Relaxed point defects in Ag2Ga2SeS3 (C2)

Each is one defect in a periodic cell, named by the atoms that it adds and removes. Nearby atoms may have rearranged, and its site needn't be the most stable one. Unless it was free, the lattice is the bulk crystal's, which may come from another functional.

Ge in place of one Se atom (Ag24Ga24GeS36Se11, charge -1, atomic moments summing to 0.6 μB), relaxed in r2SCAN:
96
Lattice="-8.7678 8.6473 5.2265 8.7678 8.6473 -5.2265 -6.4578 5.7649 -10.2643" pbc="T T T"
Ga -0.944 11.429 -12.268
Ga -0.888 17.176 -12.28
S -2.683 10.01 -11.794
S 3.371 12.852 -11.841
S -2.648 15.77 -11.811
Ag 1.529 14.402 -10.987
Ag -4.533 11.576 -10.911
Ag -4.492 17.298 -10.948
Se -0.458 12.738 -10.309
Se -6.457 21.411 -10.261
Ag 3.566 11.521 -9.663
Ag -2.507 8.643 -9.621
Ag -2.418 14.426 -9.645
S -4.307 7.085 -8.758
S 1.713 9.986 -8.818
S -4.291 18.635 -8.779
S -4.242 12.91 -8.719
Ga -6.032 8.64 -8.409
Ga -0.014 11.421 -8.347
Ga -6.003 14.304 -8.301
Ga -6.009 20.085 -8.309
S -1.857 10.225 -7.718
S -7.855 13.124 -7.654
S -1.844 16.004 -7.729
S -7.857 18.879 -7.674
S -7.826 7.337 -7.631
Ga -3.687 5.666 -7.113
Ga 2.302 8.541 -7.131
Ga 2.319 14.299 -7.135
Ga -3.699 17.197 -7.088
Ga -3.716 11.41 -7.048
Ga -9.695 14.33 -7.026
S 0.586 7.098 -6.656
S 6.61 9.959 -6.742
S 0.593 12.864 -6.665
S -5.373 9.954 -6.551
S -11.419 12.884 -6.576
S -5.421 15.759 -6.621
Ag 4.833 11.533 -5.868
Ag -1.265 8.643 -5.815
Ag -7.207 11.509 -5.795
Ag -1.24 14.425 -5.83
Ag -7.259 17.304 -5.769
Ag -13.253 14.475 -5.733
Se 2.8 9.886 -5.198
Se -3.242 6.98 -5.146
Se -9.226 9.871 -5.094
Se -3.207 12.761 -5.12
Se -9.249 15.661 -5.073
Se -3.238 18.499 -5.132
Ag 0.74 5.737 -4.471
Ag 6.795 8.705 -4.532
Ag 0.808 11.519 -4.492
Ag -5.213 14.395 -4.462
Ag -5.201 8.628 -4.394
Ag -11.208 11.521 -4.417
S -1.087 4.176 -3.707
S 4.956 7.121 -3.689
S -7.055 7.093 -3.587
S -1.053 10 -3.648
S -7.066 12.869 -3.611
S -1.059 15.742 -3.649
Ga -2.746 5.637 -3.223
Ga 3.231 8.565 -3.237
Ga -2.769 11.443 -3.166
Ga -2.783 17.187 -3.158
Ga -8.763 8.557 -3.14
Ga -8.778 14.318 -3.131
S 1.388 7.363 -2.616
S 1.388 13.113 -2.592
S -4.639 15.971 -2.553
S -4.606 4.458 -2.54
S -4.611 10.248 -2.516
S -10.608 13.098 -2.515
Ga -0.466 8.543 -1.969
Ga -0.456 14.326 -1.952
Ga -0.428 2.871 -1.85
Ga -6.461 11.456 -1.906
S -2.22 7.139 -1.551
S -8.162 9.984 -1.451
S -2.169 12.877 -1.473
Ag -4.033 8.659 -0.611
Ag -10.027 11.501 -0.63
Ag -4.021 14.423 -0.629
Ge -0.001 4.312 0.001
Se -5.999 6.973 0.049
Se 0 9.849 -0.003
Se -6.001 12.765 0.054
Ag -1.934 5.808 0.64
Ag -7.981 8.639 0.723
Ag -1.966 11.523 0.687
S -3.78 4.242 1.534
S -3.815 10.007 1.55
Ga -5.522 5.659 2.006
Ga -5.571 11.42 2.012
S -7.398 10.224 2.591

Cr in place of one Ga atom (Ag12CrGa11S18Se6, charge +3, atomic moments summing to 1.8 μB), loosely relaxed in r2SCAN:
48
Lattice="3.2289 -8.6473 5.1321 3.2289 8.6473 5.1321 -5.5389 0 10.3587" pbc="T T T"
S 1.038 4.208 3.54
S 1.051 -1.564 3.688
Ag -0.8 -0.03 4.469
Se 3.219 1.261 5.147
Se 3.222 6.973 5.143
Ag 1.237 2.943 5.735
Ag 1.332 -2.897 5.826
S -0.586 1.344 6.626
Cr 3.701 -5.891 7.102
Ga 3.668 -0.078 7.123
Ga 3.693 5.64 7.108
S 1.903 -7.012 7.74
S 1.829 4.432 7.693
S 1.864 -1.323 7.769
Ga -0.002 -0.099 8.326
Ga -0.004 5.662 8.347
Ga -0.041 -5.819 8.356
S -1.717 -1.547 8.836
S 4.248 1.365 8.834
S -1.75 4.243 8.84
Ag 2.355 2.879 9.627
Ag 2.474 -2.919 9.675
Ag -3.565 -0.028 9.677
Se 0.479 -4.541 10.316
Se 0.393 1.231 10.305
Se 0.449 7.001 10.3
Ag -1.489 -2.889 10.972
Ag 4.525 0.044 10.986
Ag -1.588 2.844 10.998
S 2.674 -1.505 11.79
S 2.67 4.242 11.754
S -3.434 1.338 11.861
Ga 0.924 -5.873 12.286
Ga 0.922 -0.088 12.253
Ga 0.929 5.674 12.259
S -0.918 -7.095 12.925
S -0.934 -1.309 12.881
S -0.921 4.433 12.874
Ga -2.776 -5.892 13.522
Ga -2.722 5.707 13.493
Ga -2.753 -0.126 13.593
S 1.506 1.354 13.961
Ag -0.336 -2.821 14.818
Ag -0.333 2.905 14.807
Se -2.251 -4.601 15.551
Ag 1.729 0.024 16.107
S -0.131 -1.502 16.959
S -0.1 4.226 16.991

Cr in place of one Ga atom (Ag12CrGa11S18Se6, charge +1, atomic moments summing to 1.8 μB), relaxed in r2SCAN:
48
Lattice="3.2289 -8.6473 5.1321 3.2289 8.6473 5.1321 -5.5389 0 10.3587" pbc="T T T"
S 1.046 4.229 3.56
S 1.056 -1.557 3.661
Ag -0.802 -0.004 4.458
Se 3.223 6.978 5.14
Se 3.223 1.241 5.151
Ag 1.318 -2.887 5.803
Ag 1.241 2.942 5.751
S -0.584 1.342 6.641
Cr 3.715 -5.894 7.116
Ga 3.68 -0.08 7.117
Ga 3.683 5.648 7.096
S 1.879 -7.002 7.739
S 1.862 -1.321 7.747
S 1.825 4.444 7.7
Ga -0.039 -5.82 8.349
Ga -0.001 -0.105 8.332
Ga -0.011 5.664 8.351
S -1.717 -1.543 8.825
S 4.27 1.347 8.818
S -1.742 4.237 8.839
Ag 2.406 2.893 9.636
Ag 2.445 -2.917 9.662
Ag -3.56 -0.002 9.681
Se 0.465 -4.554 10.32
Se 0.431 1.219 10.3
Se 0.457 6.992 10.296
Ag -1.508 -2.888 10.985
Ag 4.503 0.035 11.009
Ag -1.552 2.823 11.001
S 2.656 -1.522 11.79
S 2.654 4.254 11.776
S -3.403 1.323 11.869
Ga 0.929 -5.873 12.284
Ga 0.923 -0.089 12.254
Ga 0.918 5.681 12.255
S -0.92 -7.077 12.914
S -0.923 -1.306 12.888
S -0.925 4.447 12.873
Ga -2.777 -5.884 13.528
Ga -2.727 5.704 13.504
Ga -2.746 -0.122 13.586
S 1.517 1.347 13.95
Ag -0.362 -2.854 14.818
Ag -0.331 2.9 14.801
Se -2.266 -4.601 15.542
Ag 1.715 0.018 16.119
S -0.136 -1.513 16.966
S -0.124 4.223 16.991

Cr in place of one Ga atom (Ag12CrGa11S18Se6, charge -1, atomic moments summing to 3.3 μB), loosely relaxed in r2SCAN:
48
Lattice="3.2289 -8.6473 5.1321 3.2289 8.6473 5.1321 -5.5389 0 10.3587" pbc="T T T"
S 1.059 -1.582 3.667
Ag -0.805 -0.027 4.497
Se 3.189 1.195 5.077
Se 3.23 7.033 5.153
Ag 1.25 2.918 5.735
Ag 1.299 -2.966 5.814
S -0.585 1.354 6.661
Ga 3.689 -0.063 7.065
Ga 3.677 5.678 7.085
Cr 3.844 -5.894 7.2
S 1.841 -1.281 7.685
S 1.841 4.45 7.713
S 1.852 -7.07 7.805
Ga 0.008 -0.085 8.339
Ga 0.03 -5.897 8.381
Ga 0.003 5.657 8.359
S 4.191 -4.249 8.843
S -1.662 -1.589 8.815
S 4.305 1.367 8.751
S -1.689 4.205 8.851
Ag -3.515 -0.068 9.543
Ag 2.457 2.875 9.635
Ag 2.369 -2.74 9.693
Se 0.459 -4.533 10.327
Se 0.445 1.227 10.314
Se 0.464 6.954 10.328
Ag -1.524 -2.891 11.027
Ag 4.511 0.111 10.982
Ag -1.619 2.829 11.078
S -3.356 1.149 11.744
S 2.669 -1.483 11.846
S 2.634 4.194 11.813
Ga 0.929 -5.851 12.275
Ga 0.924 -0.071 12.286
Ga 0.913 5.626 12.275
S -0.924 -7.051 12.865
S -0.867 -1.341 12.911
S -0.986 4.494 12.895
Ga -2.745 -5.792 13.527
Ga -2.755 -0.169 13.474
Ga -2.831 5.73 13.573
S 1.477 1.371 13.976
Ag -0.346 -2.907 14.82
Ag -0.405 2.892 14.764
Se -2.259 -4.557 15.462
Ag 1.73 -0.003 16.107
S -0.171 4.226 16.923
S -0.133 -1.501 16.967

Cr in place of one Ga atom (Ag12CrGa11S18Se6, charge -3, atomic moments summing to 3.2 μB), relaxed in r2SCAN:
48
Lattice="3.2289 -8.6473 5.1321 3.2289 8.6473 5.1321 -5.5389 0 10.3587" pbc="T T T"
S 1.047 -1.556 3.662
S 1.051 4.342 3.747
Ag -0.833 0.023 4.43
Se 3.159 -4.537 5.078
Se 3.19 1.153 5.087
Se 3.212 7.085 5.175
Ag 1.221 -2.927 5.815
Ag 1.286 2.9 5.789
S -0.571 1.338 6.642
Cr 3.913 -5.844 7.104
Ga 3.69 -0.113 7.065
Ga 3.69 5.694 7.08
S 1.862 -7.022 7.74
S 1.833 -1.312 7.712
S 1.876 4.45 7.736
Ga 0.012 5.668 8.333
Ga 0.027 -5.933 8.358
Ga 0.018 -0.07 8.356
S 4.279 1.366 8.708
S -1.661 -1.567 8.838
S -1.681 4.19 8.821
Ag -3.525 -0.055 9.568
Ag 2.42 2.828 9.646
Ag 2.451 -2.806 9.687
Se 0.469 -4.547 10.305
Se 0.368 1.265 10.332
Se 0.479 6.963 10.33
Ag -1.472 -2.866 11.035
Ag 4.477 0.168 10.953
Ag -1.766 3.004 11.094
S 2.669 -1.469 11.811
S -3.269 1.136 11.765
S 2.608 4.184 11.813
Ga 0.924 -5.876 12.257
Ga 0.91 -0.076 12.269
Ga 0.922 5.644 12.297
S -0.938 -7.06 12.873
S -0.958 4.514 12.945
S -0.82 -1.396 12.974
Ga -2.774 -5.77 13.491
Ga -2.721 -0.188 13.454
Ga -2.817 5.719 13.628
S 1.456 1.352 13.983
Ag -0.423 2.848 14.78
Ag -0.347 -3.019 14.893
Ag 1.738 -0.024 16.118
S -0.148 4.261 16.873
S -0.113 -1.54 16.983

Cr in place of one Ga atom (Ag12CrGa11S18Se6, charge -2, atomic moments summing to 3.9 μB), relaxed in r2SCAN:
48
Lattice="3.2289 -8.6473 5.1321 3.2289 8.6473 5.1321 -5.5389 0 10.3587" pbc="T T T"
S 1.059 -1.548 3.666
S 1.047 4.352 3.729
Ag -0.803 0.041 4.448
Se 3.206 -4.577 5.103
Se 3.179 1.156 5.089
Ag 1.263 -2.974 5.805
Ag 1.261 2.905 5.76
S -0.582 1.349 6.659
Ga 3.69 -0.1 7.057
Ga 3.678 5.718 7.089
Cr 3.789 -5.919 7.188
S 1.751 -7.092 7.736
S 1.836 -1.312 7.685
S 1.853 4.471 7.724
Ga 0.025 -0.086 8.342
Ga -0.028 -5.945 8.377
Ga 0.005 5.666 8.362
S 4.292 1.366 8.707
S -1.667 -1.559 8.82
S -1.678 4.196 8.844
Ag -3.469 0.012 9.617
Ag 2.467 2.886 9.634
Ag 2.464 -2.779 9.667
Se 0.479 -4.549 10.302
Se 0.476 1.21 10.317
Se 0.478 6.979 10.321
Ag 4.473 0.1 10.916
Ag -1.488 -2.901 11.007
Ag -1.574 2.911 11.07
S 2.647 -1.512 11.835
S -3.245 1.215 11.798
S 2.601 4.195 11.827
Ga 0.924 -5.855 12.262
Ga 0.904 -0.106 12.294
Ga 0.916 5.655 12.277
S -0.928 -7.046 12.87
S -0.849 -1.406 12.941
S -0.961 4.531 12.914
Ga -2.722 -0.17 13.446
Ga -2.765 -5.765 13.503
Ga -2.816 5.73 13.631
S 1.396 1.353 13.99
Ag -0.471 2.89 14.773
Ag -0.371 -2.984 14.87
Se -2.277 7.096 15.529
Ag 1.722 -0.009 16.116
S -0.181 4.259 16.891
S -0.122 -1.529 16.984

Cr in place of one Ga atom (Ag12CrGa11S18Se6, atomic moments summing to 2.6 μB), loosely relaxed in r2SCAN:
48
Lattice="3.2289 -8.6473 5.1321 3.2289 8.6473 5.1321 -5.5389 0 10.3587" pbc="T T T"
S 1.065 -1.566 3.665
Ag -0.794 0.017 4.428
Se 3.265 -4.641 5.19
Se 3.226 7.005 5.162
Ag 1.235 2.916 5.734
Ag 1.319 -2.938 5.792
S -0.597 1.345 6.64
Ga 3.683 -0.071 7.069
Ga 3.679 5.653 7.102
Cr 3.842 -5.893 7.202
S 1.883 -6.982 7.729
S 1.842 -1.287 7.689
S 1.826 4.438 7.703
Ga 0 -0.087 8.33
Ga 0.013 -5.829 8.366
Ga -0.005 5.659 8.357
S 4.193 -4.276 8.803
S -1.667 -1.587 8.819
S 4.277 1.338 8.78
S -1.716 4.217 8.847
Ag -3.537 -0.091 9.558
Ag 2.426 2.869 9.634
Ag 2.371 -2.76 9.683
Se 0.457 -4.523 10.333
Se 0.421 1.222 10.312
Se 0.482 6.982 10.303
Ag -1.53 -2.881 11.032
Ag 4.5 0.069 11.003
Ag -1.607 2.838 11.059
S -3.381 1.188 11.748
S 2.659 -1.489 11.834
S 2.641 4.225 11.781
Ga 0.926 -5.858 12.274
Ga 0.923 -0.067 12.284
Ga 0.921 5.657 12.256
S -0.919 -7.078 12.872
S -0.883 -1.329 12.928
S -0.956 4.481 12.891
Ga -2.754 -5.879 13.549
Ga -2.746 -0.14 13.508
Ga -2.787 5.72 13.555
S 1.518 1.376 13.967
Ag -0.379 -2.921 14.841
Ag -0.344 2.914 14.796
Se -2.325 1.23 15.451
Ag 1.72 -0.015 16.098
S -0.138 -1.516 16.967
S -0.139 4.215 16.997

Cr in place of one Ga atom (Ag12CrGa11S18Se6, charge +2, atomic moments summing to 1 μB), loosely relaxed in r2SCAN:
48
Lattice="3.2289 -8.6473 5.1321 3.2289 8.6473 5.1321 -5.5389 0 10.3587" pbc="T T T"
S 1.04 4.207 3.54
S 1.055 -1.57 3.677
Ag -0.793 -0.008 4.466
Se 3.221 6.965 5.146
Se 3.227 1.245 5.152
Ag 1.248 2.934 5.727
Ag 1.316 -2.897 5.821
S -0.579 1.339 6.643
Cr 3.702 -5.898 7.106
Ga 3.671 -0.085 7.131
Ga 3.684 5.634 7.103
S 1.898 -7.003 7.741
S 1.819 4.432 7.689
S 1.863 -1.329 7.766
Ga -0.005 -0.112 8.336
Ga -0.05 -5.818 8.357
Ga -0.008 5.662 8.354
S -1.726 -1.551 8.817
S 4.256 1.361 8.83
S -1.746 4.235 8.842
Ag 2.354 2.879 9.626
Ag 2.461 -2.934 9.673
Ag -3.564 -0.013 9.7
Se 0.468 -4.549 10.323
Se 0.396 1.219 10.311
Se 0.458 6.997 10.294
Ag -1.511 -2.881 10.971
Ag 4.506 0.045 11.001
Ag -1.593 2.827 11.005
S 2.668 -1.518 11.792
S 2.66 4.236 11.758
S -3.429 1.328 11.884
Ga 0.92 5.678 12.242
Ga 0.93 -5.88 12.29
Ga 0.922 -0.096 12.257
S -0.918 -7.091 12.932
S -0.925 -1.32 12.888
S -0.926 4.435 12.871
Ga -2.779 -5.891 13.513
Ga -2.718 5.708 13.497
Ga -2.742 -0.146 13.606
S 1.52 1.341 13.954
Ag -0.345 -2.847 14.83
Ag -0.318 2.898 14.801
Se -2.261 -4.609 15.552
Ag 1.717 0.019 16.123
S -0.137 -1.509 16.967
S -0.117 4.22 16.988
